Relaxed structures: Fm-3m LiI(100) on I4/mmm Ba2SnO4(001)

1 cell of LiI(100) on 1 of Ba2SnO4(001), with [01-1] along [010]; the film is strained by −1.8% and −1.8% in the plane and +1.5% along its normal. The learned potential PET-MAD placed the film on the substrate, for up to three pairs of terminations. DFT then relaxed up to 6 Å on each side of the interface, with the rest of the substrate held and the rest of the film rigid, and the same atoms of each slab alone.

The interface (6 Ba, 7 I, 7 Li, 12 O and 3 Sn atoms), relaxed in r2SCAN+rVV10:
35
Lattice="4.1438 0 0 0 4.1438 0 0 0 51.84" pbc="T T F"
O 4.139 0.004 6.64
Ba 2.072 2.072 6.737
O 2.069 0.001 8.681
Sn 4.14 0.001 8.679
O 4.142 2.074 8.682
Ba 2.067 2.071 10.624
O 4.143 0.005 10.748
O 2.072 2.072 13.244
Ba 0 0 13.369
O 2.072 0 15.315
O 0 2.072 15.315
Sn 2.072 2.072 15.315
Ba 0 0 17.262
O 2.072 2.072 17.386
O 0.001 0 19.886
Ba 2.071 2.072 20.002
O 2.072 0 21.934
O 4.138 2.072 21.933
Sn 4.143 0 21.957
Ba 2.064 2.072 23.834
O 0.01 0 24.025
Li 4.131 0 25.991
I 2.299 2.076 27.082
I 0.234 0.014 30.16
Li 2.304 2.086 30.347
Li 0.233 0.008 33.214
I 2.305 2.08 33.214
I 0.233 0.008 36.244
Li 2.305 2.08 36.244
Li 0.233 0.008 39.274
I 2.305 2.08 39.274
I 0.227 0.004 42.222
Li 2.302 2.082 42.393
Li 0.242 0.009 45.032
I 2.316 2.077 45.326

The strained slab of Fm-3m LiI(100) alone (7 I and 7 Li atoms), relaxed in r2SCAN+rVV10:
14
Lattice="4.1438 0 0 0 4.1438 0 0 0 32" pbc="T T F"
I 2.311 2.08 6.907
Li 0.225 4.142 7.214
Li 2.316 2.079 9.839
I 0.239 0.007 10.019
Li 0.236 0.011 12.981
I 2.308 2.083 12.981
I 0.236 0.011 16.011
Li 2.308 2.083 16.011
Li 0.236 0.011 19.04
I 2.308 2.083 19.04
I 0.231 0.007 21.989
Li 2.306 2.085 22.159
Li 0.246 0.012 24.799
I 2.319 2.08 25.093
